Relaxed structures: Fm-3m MgO(100) on F-43m HfPdSn(110)

10 cells of MgO(100) on 3 of HfPdSn(110), with [01-3] along [001]; the film is strained by +1.0% and −4.8% in the plane and +1.3% along its normal. The learned potential PET-MAD placed the film on the substrate, for up to three pairs of terminations. DFT then relaxed up to 6 Å on each side of the interface, with the rest of the substrate held and the rest of the film rigid, and the same atoms of each slab alone.

The interface (30 Hf, 90 Mg, 90 O, 30 Pd and 30 Sn atoms), relaxed in r2SCAN+rVV10:
270
Lattice="0 6.301 0 -13.3665 0 0 0 0 53.76" pbc="T T F"
Sn -11.137 6.199 6.771
Sn -6.681 6.199 6.771
Sn -2.226 6.199 6.771
Pd -8.91 1.553 7.051
Pd -4.455 1.553 7.051
Pd 0.001 1.553 7.051
Hf -11.135 3.116 7.083
Hf -6.679 3.116 7.083
Hf -2.224 3.116 7.083
Hf -13.364 0.003 9.152
Hf -8.909 0.003 9.152
Hf -4.453 0.003 9.152
Sn -8.911 3.163 9.203
Sn -4.456 3.163 9.203
Sn 0 3.163 9.203
Pd -11.139 4.73 9.227
Pd -6.684 4.73 9.227
Pd -2.228 4.73 9.227
Sn -11.139 0 11.429
Sn -6.683 0 11.429
Sn -2.228 0 11.429
Pd -8.911 1.575 11.429
Pd -4.456 1.575 11.429
Pd 0 1.575 11.429
Hf -11.139 3.151 11.429
Hf -6.683 3.151 11.429
Hf -2.228 3.151 11.429
Hf -8.911 0 13.657
Hf -4.456 0 13.657
Hf 0 0 13.657
Sn -8.911 3.151 13.657
Sn -4.456 3.151 13.657
Sn 0 3.151 13.657
Pd -11.139 4.726 13.657
Pd -6.683 4.726 13.657
Pd -2.228 4.726 13.657
Sn -11.139 0 15.885
Sn -6.683 0 15.885
Sn -2.228 0 15.885
Pd -8.911 1.575 15.885
Pd -4.456 1.575 15.885
Pd 0 1.575 15.885
Hf -11.139 3.151 15.885
Hf -6.683 3.151 15.885
Hf -2.228 3.151 15.885
Hf -8.911 0 18.113
Hf -4.456 0 18.113
Hf 0 0 18.113
Sn -8.911 3.151 18.113
Sn -4.456 3.151 18.113
Sn 0 3.151 18.113
Pd -11.139 4.726 18.113
Pd -6.683 4.726 18.113
Pd -2.228 4.726 18.113
Sn -11.139 0 20.34
Sn -6.683 0 20.34
Sn -2.228 0 20.34
Pd -8.911 1.575 20.34
Pd -4.456 1.575 20.34
Pd 0 1.575 20.34
Hf -11.139 3.151 20.34
Hf -6.683 3.151 20.34
Hf -2.228 3.151 20.34
Sn -8.921 3.165 22.545
Hf -8.909 6.284 22.549
Hf -0.015 0.011 22.59
Sn -4.441 3.138 22.568
Sn 0.001 3.161 22.57
Pd -11.147 4.747 22.578
Pd -6.674 4.72 22.555
Pd -2.224 4.734 22.588
Hf -4.439 6.283 22.572
Pd -8.911 1.549 24.712
Sn -6.623 0.017 24.761
Sn -2.229 0.023 24.846
Sn -11.193 0.068 24.788
Pd -4.437 1.536 24.761
Pd -0.018 1.596 24.785
Hf -6.673 3.133 24.779
Hf -11.128 3.214 24.845
Hf -2.247 3.161 24.837
Hf -8.875 6.281 26.792
Sn -13.327 3.299 26.948
Pd -6.697 4.703 26.894
Sn -4.498 2.982 27.043
Sn -8.925 3.064 27.028
Pd -2.229 4.761 27.014
Pd -11.126 4.889 27.007
Hf -0.071 0.189 27.218
Hf -4.458 6.12 27.275
O -0.207 0.571 29.245
O -4.353 5.895 29.322
Mg -2.283 0.095 29.819
Mg -0.956 2.653 29.795
Mg -5.005 1.465 29.949
Mg -3.615 3.838 29.854
Mg -6.395 5.146 29.924
Mg -11.549 1.355 29.967
O -2.886 1.958 30.038
Mg -7.659 2.633 29.96
Mg -10.288 3.865 29.978
O -1.653 4.535 30.029
Mg -12.927 5.038 29.991
O -6.969 0.751 30.055
O -9.642 1.978 30.149
O -12.328 3.165 30.101
O -5.627 3.329 30.109
O -8.325 4.538 30.102
O -10.977 5.751 30.057
Mg -8.971 0.115 30.171
O -2.282 0.095 32.099
O -4.926 1.345 32.11
Mg -2.937 1.997 32.082
O -0.944 2.584 32.132
Mg -12.322 3.227 32.139
Mg -5.625 3.272 32.131
O -3.625 3.917 32.112
Mg -1.631 4.496 32.09
O -13.011 5.158 32.112
O -8.972 0.1 32.221
Mg -6.949 0.747 32.151
O -11.692 1.322 32.167
Mg -9.638 2.004 32.187
O -7.621 2.628 32.2
O -10.325 3.879 32.204
Mg -8.296 4.505 32.175
O -6.258 5.176 32.168
Mg -10.984 5.756 32.17
Mg -0.296 0.725 32.292
Mg -4.286 5.778 32.272
Mg -8.966 0.101 34.296
Mg -2.289 0.1 34.302
O -6.947 0.736 34.302
O -0.295 0.723 34.315
Mg -11.636 1.361 34.301
Mg -4.957 1.374 34.292
O -9.646 1.989 34.307
O -2.951 1.989 34.275
Mg -7.627 2.622 34.289
Mg -0.959 2.629 34.289
O -12.328 3.244 34.289
O -5.61 3.258 34.287
Mg -10.308 3.883 34.292
Mg -3.616 3.873 34.284
O -8.295 4.513 34.308
O -1.621 4.513 34.277
Mg -12.982 5.127 34.299
Mg -6.303 5.143 34.294
O -10.993 5.768 34.305
O -4.277 5.777 34.307
O -8.969 0.101 36.422
O -2.286 0.101 36.422
Mg -6.964 0.731 36.422
Mg -0.281 0.731 36.422
O -11.642 1.361 36.422
O -4.959 1.361 36.422
Mg -9.637 1.992 36.422
Mg -2.954 1.992 36.422
O -7.633 2.622 36.422
O -0.949 2.622 36.422
Mg -12.311 3.252 36.422
Mg -5.628 3.252 36.422
O -10.306 3.882 36.422
O -3.623 3.882 36.422
Mg -8.301 4.512 36.422
Mg -1.617 4.512 36.422
O -12.979 5.142 36.422
O -6.296 5.142 36.422
Mg -10.974 5.772 36.422
Mg -4.291 5.772 36.422
Mg -8.969 0.101 38.542
Mg -2.286 0.101 38.542
O -6.964 0.731 38.542
O -0.281 0.731 38.542
Mg -11.642 1.361 38.542
Mg -4.959 1.361 38.542
O -9.637 1.992 38.542
O -2.954 1.992 38.542
Mg -7.633 2.622 38.542
Mg -0.949 2.622 38.542
O -12.311 3.252 38.542
O -5.628 3.252 38.542
Mg -10.306 3.882 38.542
Mg -3.623 3.882 38.542
O -8.301 4.512 38.542
O -1.617 4.512 38.542
Mg -12.979 5.142 38.542
Mg -6.296 5.142 38.542
O -10.974 5.772 38.542
O -4.291 5.772 38.542
O -8.969 0.101 40.662
O -2.286 0.101 40.662
Mg -6.964 0.731 40.662
Mg -0.281 0.731 40.662
O -11.642 1.361 40.662
O -4.959 1.361 40.662
Mg -9.637 1.992 40.662
Mg -2.954 1.992 40.662
O -7.633 2.622 40.662
O -0.949 2.622 40.662
Mg -12.311 3.252 40.662
Mg -5.628 3.252 40.662
O -10.306 3.882 40.662
O -3.623 3.882 40.662
Mg -8.301 4.512 40.662
Mg -1.617 4.512 40.662
O -12.979 5.142 40.662
O -6.296 5.142 40.662
Mg -10.974 5.772 40.662
Mg -4.291 5.772 40.662
Mg -8.97 0.101 42.785
Mg -2.287 0.101 42.785
O -6.965 0.731 42.766
O -0.282 0.731 42.766
Mg -11.644 1.361 42.785
Mg -4.96 1.361 42.785
O -9.639 1.991 42.766
O -2.955 1.991 42.766
Mg -7.634 2.621 42.785
Mg -0.95 2.621 42.785
O -12.312 3.252 42.766
O -5.629 3.252 42.766
Mg -10.307 3.881 42.785
Mg -3.624 3.881 42.785
O -8.302 4.512 42.766
O -1.619 4.512 42.766
Mg -12.98 5.142 42.785
Mg -6.297 5.142 42.785
O -10.975 5.772 42.766
O -4.292 5.772 42.766
O -8.971 0.101 44.882
O -2.288 0.101 44.882
Mg -6.964 0.732 44.901
Mg -0.281 0.732 44.901
O -11.644 1.361 44.882
O -4.961 1.361 44.882
Mg -9.638 1.992 44.901
Mg -2.954 1.992 44.901
O -7.634 2.622 44.882
O -0.951 2.622 44.882
Mg -12.311 3.252 44.901
Mg -5.628 3.252 44.901
O -10.307 3.882 44.882
O -3.624 3.882 44.882
Mg -8.301 4.512 44.901
Mg -1.617 4.512 44.901
O -12.981 5.142 44.882
O -6.297 5.142 44.882
Mg -10.974 5.772 44.901
Mg -4.291 5.772 44.901
Mg -8.969 0.102 47.013
Mg -2.286 0.102 47.013
O -6.965 0.732 47.025
O -0.281 0.732 47.025
Mg -11.643 1.362 47.013
Mg -4.959 1.362 47.013
O -9.638 1.992 47.025
O -2.955 1.992 47.025
Mg -7.633 2.622 47.013
Mg -0.949 2.622 47.013
O -12.311 3.252 47.025
O -5.628 3.252 47.025
Mg -10.306 3.882 47.013
Mg -3.623 3.882 47.013
O -8.301 4.512 47.025
O -1.618 4.512 47.025
Mg -12.979 5.143 47.013
Mg -6.296 5.143 47.013
O -10.975 5.773 47.025
O -4.291 5.773 47.025

The strained slab of Fm-3m MgO(100) alone (90 Mg and 90 O atoms), relaxed in r2SCAN+rVV10:
180
Lattice="0 6.301 0 -13.3665 0 0 0 0 30.24" pbc="T T F"
Mg -8.959 0.11 6.639
Mg -2.276 0.11 6.639
O -6.954 0.741 6.6
O -0.271 0.741 6.6
Mg -11.632 1.371 6.639
Mg -4.949 1.371 6.639
O -9.627 2.001 6.6
O -2.944 2.001 6.6
Mg -7.622 2.631 6.639
Mg -0.939 2.631 6.639
O -12.301 3.261 6.6
O -5.617 3.261 6.6
Mg -10.296 3.891 6.639
Mg -3.612 3.891 6.639
O -8.291 4.521 6.6
O -1.607 4.521 6.6
Mg -12.969 5.151 6.639
Mg -6.286 5.151 6.639
O -10.964 5.781 6.6
O -4.281 5.781 6.6
Mg -6.954 0.741 8.745
Mg -0.271 0.741 8.745
Mg -9.627 2.001 8.745
Mg -2.944 2.001 8.745
Mg -12.301 3.261 8.745
Mg -5.617 3.261 8.745
Mg -8.291 4.521 8.745
Mg -1.607 4.521 8.745
Mg -10.964 5.781 8.745
Mg -4.281 5.781 8.745
O -8.959 0.11 8.751
O -2.276 0.11 8.751
O -11.632 1.371 8.751
O -4.949 1.371 8.751
O -7.622 2.631 8.751
O -0.939 2.631 8.751
O -10.296 3.891 8.751
O -3.612 3.891 8.751
O -12.969 5.151 8.751
O -6.286 5.151 8.751
Mg -8.959 0.11 10.875
Mg -2.276 0.11 10.875
O -6.954 0.741 10.874
O -0.271 0.741 10.874
Mg -11.632 1.371 10.875
Mg -4.949 1.371 10.875
O -9.627 2.001 10.874
O -2.944 2.001 10.874
Mg -7.622 2.631 10.875
Mg -0.939 2.631 10.875
O -12.301 3.261 10.874
O -5.617 3.261 10.874
Mg -10.296 3.891 10.875
Mg -3.612 3.891 10.875
O -8.291 4.521 10.874
O -1.607 4.521 10.874
Mg -12.969 5.151 10.875
Mg -6.286 5.151 10.875
O -10.964 5.781 10.874
O -4.281 5.781 10.874
O -8.959 0.11 13
O -2.276 0.11 13
Mg -6.954 0.74 13
Mg -0.271 0.74 13
O -11.632 1.371 13
O -4.949 1.371 13
Mg -9.627 2.001 13
Mg -2.944 2.001 13
O -7.622 2.631 13
O -0.939 2.631 13
Mg -12.301 3.261 13
Mg -5.617 3.261 13
O -10.296 3.891 13
O -3.612 3.891 13
Mg -8.291 4.521 13
Mg -1.607 4.521 13
O -12.969 5.151 13
O -6.286 5.151 13
Mg -10.964 5.781 13
Mg -4.281 5.781 13
Mg -8.959 0.11 15.12
Mg -2.276 0.11 15.12
O -6.954 0.74 15.12
O -0.271 0.74 15.12
Mg -11.632 1.371 15.12
Mg -4.949 1.371 15.12
O -9.627 2.001 15.12
O -2.944 2.001 15.12
Mg -7.622 2.631 15.12
Mg -0.939 2.631 15.12
O -12.301 3.261 15.12
O -5.617 3.261 15.12
Mg -10.296 3.891 15.12
Mg -3.612 3.891 15.12
O -8.291 4.521 15.12
O -1.607 4.521 15.12
Mg -12.969 5.151 15.12
Mg -6.286 5.151 15.12
O -10.964 5.781 15.12
O -4.281 5.781 15.12
O -8.959 0.11 17.24
O -2.276 0.11 17.24
Mg -6.954 0.74 17.24
Mg -0.271 0.74 17.24
O -11.632 1.371 17.24
O -4.949 1.371 17.24
Mg -9.627 2.001 17.24
Mg -2.944 2.001 17.24
O -7.622 2.631 17.24
O -0.939 2.631 17.24
Mg -12.301 3.261 17.24
Mg -5.617 3.261 17.24
O -10.296 3.891 17.24
O -3.612 3.891 17.24
Mg -8.291 4.521 17.24
Mg -1.607 4.521 17.24
O -12.969 5.151 17.24
O -6.286 5.151 17.24
Mg -10.964 5.781 17.24
Mg -4.281 5.781 17.24
O -6.955 0.74 19.344
O -0.272 0.74 19.344
O -9.628 2 19.344
O -2.945 2 19.344
O -12.302 3.261 19.344
O -5.619 3.261 19.344
O -8.292 4.521 19.344
O -1.609 4.521 19.344
O -10.965 5.781 19.344
O -4.282 5.781 19.344
Mg -8.96 0.11 19.363
Mg -2.277 0.11 19.363
Mg -11.633 1.37 19.363
Mg -4.95 1.37 19.363
Mg -7.623 2.63 19.363
Mg -0.94 2.63 19.363
Mg -10.297 3.89 19.363
Mg -3.613 3.89 19.363
Mg -12.97 5.151 19.363
Mg -6.287 5.151 19.363
O -8.96 0.11 21.46
O -2.277 0.11 21.46
Mg -6.954 0.741 21.479
Mg -0.271 0.741 21.479
O -11.634 1.37 21.46
O -4.951 1.37 21.46
Mg -9.627 2.001 21.479
Mg -2.944 2.001 21.479
O -7.624 2.631 21.46
O -0.941 2.631 21.46
Mg -12.301 3.261 21.479
Mg -5.617 3.261 21.479
O -10.297 3.891 21.46
O -3.614 3.891 21.46
Mg -8.291 4.521 21.479
Mg -1.607 4.521 21.479
O -12.971 5.151 21.46
O -6.287 5.151 21.46
Mg -10.964 5.782 21.479
Mg -4.281 5.782 21.479
Mg -8.959 0.111 23.591
Mg -2.276 0.111 23.591
O -6.954 0.741 23.603
O -0.271 0.741 23.603
Mg -11.632 1.371 23.591
Mg -4.949 1.371 23.591
O -9.628 2.001 23.603
O -2.944 2.001 23.603
Mg -7.622 2.631 23.591
Mg -0.939 2.631 23.591
O -12.301 3.261 23.603
O -5.618 3.261 23.603
Mg -10.296 3.891 23.591
Mg -3.612 3.891 23.591
O -8.291 4.521 23.603
O -1.608 4.521 23.603
Mg -12.969 5.152 23.591
Mg -6.286 5.152 23.591
O -10.964 5.782 23.603
O -4.281 5.782 23.603
